Relaxed structures from a DFT study of Al(EtCp)I2 adsorbed on Al/Co-terminated CoAl(110)

They can include metastable forms and reference structures, such as a clean host or a free molecule. Learned potentials proposed many of the starting structures, and made any amorphous part.

A slab (Al57C7Co56H9I2), relaxed in rev-vdW-DF2 with the first 56 atoms held:
131
Lattice="13.9062 0 0 -4.6354 11.472 0 0 0 25" pbc="T T F"
Al 0 0 6
Al 6.953 0 6
Co 4.635 0.819 6
Co 11.589 0.819 6
Al 2.318 1.639 6
Al 9.271 1.639 6
Co 0 2.458 6
Co 6.953 2.458 6
Al 4.635 3.278 6
Al 11.589 3.278 6
Co 2.318 4.097 6
Co 9.271 4.097 6
Al 0 4.917 6
Al 6.953 4.917 6
Co -2.318 5.736 6
Co 4.635 5.736 6
Al 2.318 6.555 6
Al 9.271 6.555 6
Co 0 7.375 6
Co 6.953 7.375 6
Al -2.318 8.194 6
Al 4.635 8.194 6
Co 2.318 9.014 6
Co 9.271 9.014 6
Al 0 9.833 6
Al 6.953 9.833 6
Co -2.318 10.653 6
Co 4.635 10.653 6
Al 3.477 0 8.007
Al 10.43 0 8.007
Co 1.159 0.819 8.007
Co 8.112 0.819 8.007
Al 5.794 1.639 8.007
Al 12.747 1.639 8.007
Co 3.477 2.458 8.007
Co 10.43 2.458 8.007
Al 1.159 3.278 8.007
Al 8.112 3.278 8.007
Co -1.159 4.097 8.007
Co 5.794 4.097 8.007
Al 3.477 4.917 8.007
Al 10.43 4.917 8.007
Co 1.159 5.736 8.007
Co 8.112 5.736 8.007
Al -1.159 6.555 8.007
Al 5.794 6.555 8.007
Co 3.477 7.375 8.007
Co 10.43 7.375 8.007
Al 1.159 8.194 8.007
Al 8.112 8.194 8.007
Co -1.159 9.014 8.007
Co 5.794 9.014 8.007
Al -3.477 9.833 8.007
Al 3.477 9.833 8.007
Co 1.159 10.653 8.007
Co 8.112 10.653 8.007
Al 0.005 0.003 10.005
Co 4.62 0.829 10.002
Co 11.596 0.823 9.989
Al 9.279 1.63 9.994
Co 0.015 2.455 9.988
Co 6.946 2.473 10
Al 4.634 3.269 10.049
Al 11.604 3.268 10.002
Co 2.337 4.091 10.001
Co 9.269 4.113 10.001
Al -0.001 4.92 9.995
Co 4.645 5.711 10.01
Co 11.575 5.74 10.001
Al 9.258 6.549 10.046
Al 2.304 6.564 10.002
Co -0.016 7.379 9.99
Co 6.963 7.369 10.003
Al -2.33 8.192 10.039
Al 4.622 8.206 9.996
Co 2.308 9.012 9.986
Co 9.276 9.003 9.999
Al -0.011 9.826 10
Al 6.954 9.85 10.004
Co -2.319 10.658 9.996
Co 4.637 10.653 9.988
Al 2.322 11.458 10.004
Al 2.332 1.651 10.057
Al 6.964 4.922 10.063
Co 1.139 0.812 11.943
Co 8.141 0.811 11.916
Co 10.442 2.433 11.916
Co -1.132 4.106 11.919
Co 1.13 5.736 11.921
Co 3.446 7.401 11.916
Co -1.151 9.03 11.945
Co 5.769 9.065 11.916
Co 1.13 10.607 11.919
Co 8.122 10.689 11.931
Al 5.838 1.522 12.028
Al 8.182 3.244 12.033
Al 5.735 6.652 12.008
Co 10.357 7.356 12.013
Al 3.469 0.007 12.113
Al 10.444 0.009 12.145
Al 12.744 1.659 12.133
Al 1.154 3.29 12.066
Co 5.793 4.081 12.07
Al 10.494 4.834 12.061
Al 3.414 4.984 12.074
Al -1.17 6.561 12.107
Al 1.145 8.176 12.14
Al 8.054 8.288 12.071
Al -3.482 9.834 12.123
Al 3.453 9.846 12.126
Co 3.533 2.513 12.172
Co 8.063 5.757 12.192
H 6.387 3.241 13.29
C 4.177 3.627 13.948
Al 6.641 5.324 14.146
C 3.575 2.351 14.316
C 5.651 3.595 14.314
H 3.638 4.54 14.27
I 9.539 6.445 14.307
H 1.531 3.012 14.542
H 1.752 1.283 14.806
C 4.668 1.553 14.871
C 5.836 2.265 14.922
C 2.215 2.268 14.991
H 4.541 0.536 15.248
H 6.803 1.879 15.248
I 5.733 7.035 15.793
C 2.305 2.541 16.498
H 2.758 3.525 16.693
H 1.302 2.532 16.949
H 2.916 1.783 17.008

A slab (Al57C7Co56H9I2), relaxed in rev-vdW-DF2 with the first 56 atoms held:
131
Lattice="13.9062 0 0 -4.6354 11.472 0 0 0 25" pbc="T T F"
Al 0 0 6
Al 6.953 0 6
Co 4.635 0.819 6
Co 11.589 0.819 6
Al 2.318 1.639 6
Al 9.271 1.639 6
Co 0 2.458 6
Co 6.953 2.458 6
Al 4.635 3.278 6
Al 11.589 3.278 6
Co 2.318 4.097 6
Co 9.271 4.097 6
Al 0 4.917 6
Al 6.953 4.917 6
Co -2.318 5.736 6
Co 4.635 5.736 6
Al 2.318 6.555 6
Al 9.271 6.555 6
Co 0 7.375 6
Co 6.953 7.375 6
Al -2.318 8.194 6
Al 4.635 8.194 6
Co 2.318 9.014 6
Co 9.271 9.014 6
Al 0 9.833 6
Al 6.953 9.833 6
Co -2.318 10.653 6
Co 4.635 10.653 6
Al 3.477 0 8.007
Al 10.43 0 8.007
Co 1.159 0.819 8.007
Co 8.112 0.819 8.007
Al 5.794 1.639 8.007
Al 12.747 1.639 8.007
Co 3.477 2.458 8.007
Co 10.43 2.458 8.007
Al 1.159 3.278 8.007
Al 8.112 3.278 8.007
Co -1.159 4.097 8.007
Co 5.794 4.097 8.007
Al 3.477 4.917 8.007
Al 10.43 4.917 8.007
Co 1.159 5.736 8.007
Co 8.112 5.736 8.007
Al -1.159 6.555 8.007
Al 5.794 6.555 8.007
Co 3.477 7.375 8.007
Co 10.43 7.375 8.007
Al 1.159 8.194 8.007
Al 8.112 8.194 8.007
Co -1.159 9.014 8.007
Co 5.794 9.014 8.007
Al -3.477 9.833 8.007
Al 3.477 9.833 8.007
Co 1.159 10.653 8.007
Co 8.112 10.653 8.007
Al 13.896 0.002 10.035
Co 4.649 0.806 9.999
Co 11.592 0.815 9.996
Al 2.311 1.647 10.004
Al 9.265 1.649 10.007
Co -0.003 2.463 10.001
Co 6.953 2.454 9.989
Al 4.639 3.276 10.008
Al 11.59 3.282 10.011
Co 2.314 4.106 9.996
Co 9.27 4.098 9.988
Al 0.001 4.913 10.025
Al 6.952 4.916 10.004
Co -2.316 5.737 9.99
Co 4.635 5.74 9.994
Al 9.272 6.546 10.009
Al 2.323 6.552 10.001
Co -0.005 7.381 9.992
Co 6.946 7.381 9.999
Al -2.316 8.196 10.028
Al 4.646 8.196 10.04
Co 2.319 9.021 9.992
Co 9.266 9.018 9.997
Al -0.007 9.838 10.033
Al 6.952 9.833 10.028
Co -2.32 10.643 10.001
Co 4.64 10.651 9.991
Al 2.312 11.468 10.034
Co 8.108 0.832 11.934
Co 1.15 0.86 11.938
Co 3.464 2.47 11.918
Co 10.432 2.481 11.928
Co 5.811 4.104 11.93
Co 8.09 5.718 11.93
Co 10.435 7.361 11.932
Co -1.172 4.101 11.952
Co 1.188 5.781 11.977
Co 3.436 7.348 11.958
Al 1.155 8.219 11.989
Co 5.83 9.046 12.012
Co -1.191 9.054 12.031
Co 8.068 10.632 12.008
Al 3.436 0.063 12.055
Al 10.386 0.075 12.073
Al 12.736 1.646 12.126
Al 5.784 1.663 12.113
Al 8.117 3.277 12.134
Al 3.506 4.884 12.098
Al 10.412 4.92 12.128
Al -1.137 6.545 12.077
Al 5.773 6.564 12.143
Al 8.148 8.121 12.073
Al 3.497 9.823 12.062
Al -3.513 9.852 12.089
Co 1.119 10.655 12.051
Al 1.161 3.325 12.16
H -1.363 9.37 13.834
H 0.955 10.777 13.797
Al 2.243 6.581 13.962
C 0.904 9.637 13.973
C -0.355 8.912 14.072
I 6.959 9.83 14.243
H -2.126 6.945 14.77
C 1.808 9.008 14.87
H -0.477 5.031 15.026
C -0.218 7.868 15.014
H 2.823 9.338 15.091
C -1.314 6.983 15.522
C 1.134 7.904 15.487
I 3.603 5.214 15.682
C -0.88 5.565 15.901
H -1.736 4.99 16.282
H 1.49 7.391 16.38
H -1.762 7.474 16.407
H -0.106 5.571 16.681

A slab (Al57C7Co56H9I2), relaxed in rev-vdW-DF2 with the first 56 atoms held:
131
Lattice="13.9062 0 0 -4.6354 11.472 0 0 0 25" pbc="T T F"
Al 0 0 6
Al 6.953 0 6
Co 4.635 0.819 6
Co 11.589 0.819 6
Al 2.318 1.639 6
Al 9.271 1.639 6
Co 0 2.458 6
Co 6.953 2.458 6
Al 4.635 3.278 6
Al 11.589 3.278 6
Co 2.318 4.097 6
Co 9.271 4.097 6
Al 0 4.917 6
Al 6.953 4.917 6
Co -2.318 5.736 6
Co 4.635 5.736 6
Al 2.318 6.555 6
Al 9.271 6.555 6
Co 0 7.375 6
Co 6.953 7.375 6
Al -2.318 8.194 6
Al 4.635 8.194 6
Co 2.318 9.014 6
Co 9.271 9.014 6
Al 0 9.833 6
Al 6.953 9.833 6
Co -2.318 10.653 6
Co 4.635 10.653 6
Al 3.477 0 8.007
Al 10.43 0 8.007
Co 1.159 0.819 8.007
Co 8.112 0.819 8.007
Al 5.794 1.639 8.007
Al 12.747 1.639 8.007
Co 3.477 2.458 8.007
Co 10.43 2.458 8.007
Al 1.159 3.278 8.007
Al 8.112 3.278 8.007
Co -1.159 4.097 8.007
Co 5.794 4.097 8.007
Al 3.477 4.917 8.007
Al 10.43 4.917 8.007
Co 1.159 5.736 8.007
Co 8.112 5.736 8.007
Al -1.159 6.555 8.007
Al 5.794 6.555 8.007
Co 3.477 7.375 8.007
Co 10.43 7.375 8.007
Al 1.159 8.194 8.007
Al 8.112 8.194 8.007
Co -1.159 9.014 8.007
Co 5.794 9.014 8.007
Al -3.477 9.833 8.007
Al 3.477 9.833 8.007
Co 1.159 10.653 8.007
Co 8.112 10.653 8.007
Co 4.621 0.838 10.01
Co 11.591 0.82 9.996
Al 2.32 1.64 10.048
Al 9.276 1.637 10.006
Co 0.003 2.455 9.991
Co 6.944 2.477 10.008
Al 11.591 3.277 10.02
Co 2.324 4.078 10.006
Co 9.274 4.1 9.987
Al -0.007 4.917 10.001
Al 6.954 4.914 10.046
Co 4.651 5.722 10.008
Co 11.587 5.734 9.995
Al 2.309 6.566 10.001
Al 9.274 6.556 10.009
Co -0.009 7.379 9.989
Co 6.957 7.37 9.992
Al -2.321 8.194 10.018
Al 4.638 8.199 10.003
Co 2.317 9.016 9.985
Co 9.27 9.013 9.993
Al -0.001 9.83 10.005
Al 6.954 9.831 10.021
Co 4.643 10.649 9.992
Co -2.324 10.654 9.986
Al 2.325 11.465 10.005
Al 9.268 11.47 10.009
Al 4.636 3.277 10.059
Co 1.129 0.793 11.943
Co 8.132 0.815 11.921
Co 10.427 2.444 11.939
Co -1.143 4.106 11.941
Co 1.13 5.74 11.908
Co 8.149 5.753 11.941
Co 3.483 7.396 11.911
Co 10.421 7.365 11.939
Co -1.151 9.016 11.937
Co 5.782 9.001 11.943
Co 1.156 10.64 11.92
Co 8.121 10.66 11.94
Al 5.834 1.596 12.039
Al 3.435 4.959 12.017
Al 12.738 1.648 12.136
Co 3.507 2.481 12.123
Al 1.151 3.276 12.09
Al 8.14 3.28 12.075
Co 5.774 4.078 12.11
Al 10.45 4.904 12.134
Al -1.168 6.566 12.138
Al 5.798 6.559 12.094
Al 1.163 8.19 12.127
Al 8.107 8.207 12.134
Al -3.474 9.813 12.132
Al 3.472 9.839 12.137
Al -1.174 11.455 12.067
Al 5.801 11.457 12.137
C 4.376 2.3 14.018
C 5.633 3.136 13.964
C 3.262 3.228 14.057
C 5.278 4.533 14.076
H 3.246 5.494 14.115
H 6.546 2.748 14.43
H 2.33 2.894 14.528
C 3.813 4.594 14.472
H 5.167 0.365 14.622
H 5.978 5.227 14.551
H 3.412 0.526 14.777
C 4.365 1.069 14.912
C 4.53 1.453 16.389
Al 3.548 4.792 16.435
H 5.462 2.013 16.565
H 3.677 2.066 16.734
H 4.551 0.559 17.029
I 1.227 4.526 17.271
I 5.418 5.486 17.908

A slab (Al57C7Co56H9I2), relaxed in rev-vdW-DF2 with the first 56 atoms held:
131
Lattice="13.9062 0 0 -4.6354 11.472 0 0 0 25" pbc="T T F"
Al 0 0 6
Al 6.953 0 6
Co 4.635 0.819 6
Co 11.589 0.819 6
Al 2.318 1.639 6
Al 9.271 1.639 6
Co 0 2.458 6
Co 6.953 2.458 6
Al 4.635 3.278 6
Al 11.589 3.278 6
Co 2.318 4.097 6
Co 9.271 4.097 6
Al 0 4.917 6
Al 6.953 4.917 6
Co -2.318 5.736 6
Co 4.635 5.736 6
Al 2.318 6.555 6
Al 9.271 6.555 6
Co 0 7.375 6
Co 6.953 7.375 6
Al -2.318 8.194 6
Al 4.635 8.194 6
Co 2.318 9.014 6
Co 9.271 9.014 6
Al 0 9.833 6
Al 6.953 9.833 6
Co -2.318 10.653 6
Co 4.635 10.653 6
Al 3.477 0 8.007
Al 10.43 0 8.007
Co 1.159 0.819 8.007
Co 8.112 0.819 8.007
Al 5.794 1.639 8.007
Al 12.747 1.639 8.007
Co 3.477 2.458 8.007
Co 10.43 2.458 8.007
Al 1.159 3.278 8.007
Al 8.112 3.278 8.007
Co -1.159 4.097 8.007
Co 5.794 4.097 8.007
Al 3.477 4.917 8.007
Al 10.43 4.917 8.007
Co 1.159 5.736 8.007
Co 8.112 5.736 8.007
Al -1.159 6.555 8.007
Al 5.794 6.555 8.007
Co 3.477 7.375 8.007
Co 10.43 7.375 8.007
Al 1.159 8.194 8.007
Al 8.112 8.194 8.007
Co -1.159 9.014 8.007
Co 5.794 9.014 8.007
Al -3.477 9.833 8.007
Al 3.477 9.833 8.007
Co 1.159 10.653 8.007
Co 8.112 10.653 8.007
Al 0.015 0.005 10.049
Co 4.625 0.801 9.992
Co 11.604 0.821 9.988
Al 2.314 1.645 10.017
Al 9.288 1.629 10.033
Co 0.005 2.454 10
Co 6.972 2.457 9.991
Al 4.626 3.291 10.037
Al 11.588 3.28 9.992
Co 2.319 4.09 10.006
Co 9.263 4.1 9.997
Al -0.018 4.929 10.004
Al 6.945 4.918 10.021
Co 4.642 5.724 10.003
Co 11.572 5.738 9.991
Al 2.311 6.558 9.988
Al 9.261 6.551 10.046
Co -0.013 7.379 9.984
Co 6.963 7.365 9.998
Al -2.328 8.191 10.004
Al 4.641 8.199 9.996
Co 2.307 9.031 10.009
Co 9.273 9.016 9.999
Al 0.009 9.819 10.046
Al 6.967 9.837 9.997
Co -2.316 10.66 10.001
Co 4.631 10.675 10.011
Al 2.327 11.449 10.038
Al 5.822 1.597 11.87
Co 10.489 2.482 11.932
Co -1.205 4.082 11.922
Co 1.158 5.771 11.914
Co 3.445 7.376 11.904
Co -1.2 8.959 11.943
Co 5.832 9.046 11.912
Co 1.255 0.856 12.02
Al 8.17 3.212 12.028
Al 1.081 3.384 12.042
Co 8.042 5.674 12.016
Co 10.446 7.39 11.951
Al 3.529 9.778 12.044
Co 8.098 10.634 11.952
Al -1.106 11.392 12.043
Al 10.456 0.019 12.077
Co 8.085 0.802 12.098
Al 12.777 1.625 12.12
Co 3.466 2.439 12.053
Co 5.796 4.108 12.075
Al 10.415 4.935 12.13
Al 3.443 4.963 12.089
Al -1.164 6.515 12.128
Al 5.728 6.653 12.055
Al 1.142 8.179 12.069
Al 8.119 8.177 12.126
Al -3.49 9.845 12.132
Co 1.208 10.659 12.17
Al 4.923 2.808 13.887
C 2.208 10.504 14.005
C 3.394 11.415 13.96
C 7.543 1.297 14.07
C 1.011 11.275 14.239
I 2.134 1.979 14.358
I 6.892 5.004 14.361
H -0.316 8.678 14.399
H 2.321 9.503 14.433
H 4.333 11.099 14.427
H 8.19 2.051 14.527
C 6.087 1.249 14.55
H -1.097 11.047 14.75
C -0.11 10.727 15.12
C -0.153 9.222 15.347
H 6.123 1.335 15.659
H 0.769 8.839 15.81
H -0.993 8.966 16.009
H -0.005 11.227 16.103

A slab (Al57C7Co56H9I2), relaxed in rev-vdW-DF2 with the first 56 atoms held:
131
Lattice="13.9062 0 0 -4.6354 11.472 0 0 0 25" pbc="T T F"
Al 0 0 6
Al 6.953 0 6
Co 4.635 0.819 6
Co 11.589 0.819 6
Al 2.318 1.639 6
Al 9.271 1.639 6
Co 0 2.458 6
Co 6.953 2.458 6
Al 4.635 3.278 6
Al 11.589 3.278 6
Co 2.318 4.097 6
Co 9.271 4.097 6
Al 0 4.917 6
Al 6.953 4.917 6
Co -2.318 5.736 6
Co 4.635 5.736 6
Al 2.318 6.555 6
Al 9.271 6.555 6
Co 0 7.375 6
Co 6.953 7.375 6
Al -2.318 8.194 6
Al 4.635 8.194 6
Co 2.318 9.014 6
Co 9.271 9.014 6
Al 0 9.833 6
Al 6.953 9.833 6
Co -2.318 10.653 6
Co 4.635 10.653 6
Al 3.477 0 8.007
Al 10.43 0 8.007
Co 1.159 0.819 8.007
Co 8.112 0.819 8.007
Al 5.794 1.639 8.007
Al 12.747 1.639 8.007
Co 3.477 2.458 8.007
Co 10.43 2.458 8.007
Al 1.159 3.278 8.007
Al 8.112 3.278 8.007
Co -1.159 4.097 8.007
Co 5.794 4.097 8.007
Al 3.477 4.917 8.007
Al 10.43 4.917 8.007
Co 1.159 5.736 8.007
Co 8.112 5.736 8.007
Al -1.159 6.555 8.007
Al 5.794 6.555 8.007
Co 3.477 7.375 8.007
Co 10.43 7.375 8.007
Al 1.159 8.194 8.007
Al 8.112 8.194 8.007
Co -1.159 9.014 8.007
Co 5.794 9.014 8.007
Al -3.477 9.833 8.007
Al 3.477 9.833 8.007
Co 1.159 10.653 8.007
Co 8.112 10.653 8.007
Co 4.643 0.81 10.026
Co 11.593 0.817 9.998
Al 9.281 1.641 10.004
Al 2.324 1.655 10.025
Co -0.002 2.455 9.986
Co 6.954 2.461 9.995
Al 4.631 3.277 10.025
Al 11.585 3.274 10.01
Co 2.318 4.096 10.006
Co 9.267 4.099 9.992
Al -0.01 4.913 10.006
Al 6.951 4.913 10.034
Co 4.647 5.727 9.991
Co 11.571 5.735 9.976
Al 2.318 6.561 10.001
Al 9.262 6.554 10.006
Co -0.016 7.385 10.012
Co 6.954 7.374 9.994
Al -2.323 8.193 10.036
Al 4.645 8.198 9.993
Co 2.311 9.038 10.004
Co 9.275 9.013 9.996
Al 0 9.824 10.047
Al 6.958 9.833 10.024
Co -2.308 10.639 10.01
Co 4.644 10.656 9.988
Al 2.329 11.464 10.034
Al 9.262 11.467 9.989
Co 1.136 0.826 11.919
Co 8.172 0.837 11.932
Co 10.435 2.448 11.939
Co -1.182 4.094 11.926
Co 1.135 5.734 11.939
Co 8.123 5.751 11.942
Co 3.512 7.409 11.903
Co 10.385 7.356 11.938
Co 5.781 8.998 11.94
Co 8.145 10.672 11.939
Al 5.858 1.582 12.029
Co 5.757 4.061 11.998
Al 3.433 5.003 12.049
Al -1.206 6.524 12.042
Al 1.203 8.171 12.031
Al -1.161 11.462 12.034
Co 3.478 2.499 12.058
Al 1.119 3.284 12.097
Al 8.123 3.287 12.117
Al 10.422 4.898 12.137
Al 5.798 6.548 12.121
Al 8.097 8.214 12.128
Co -1.138 8.978 12.093
Al -3.462 9.851 12.107
Al 3.504 9.852 12.088
Co 1.127 10.623 12.094
Al 5.828 11.459 12.137
Al 12.753 1.653 12.163
Al 2.214 1.187 13.927
H 0.918 6.025 14.027
C -0.256 8.799 14.011
C -1.42 9.677 14.003
C 0.949 9.703 13.963
C 0.502 11.08 14.018
I 4.693 3.331 14.252
C -0.993 11.102 14.322
H 5.763 0.351 14.52
H -2.323 9.313 14.51
H 1.871 9.394 14.465
H -1.235 7.068 14.834
C 0.882 6.627 14.97
C -0.282 7.611 14.972
H 1.86 7.119 15.072
H -1.118 11.289 15.41
H 0.771 5.896 15.785
H -0.341 8.058 15.985
I 1.32 2.036 16.148
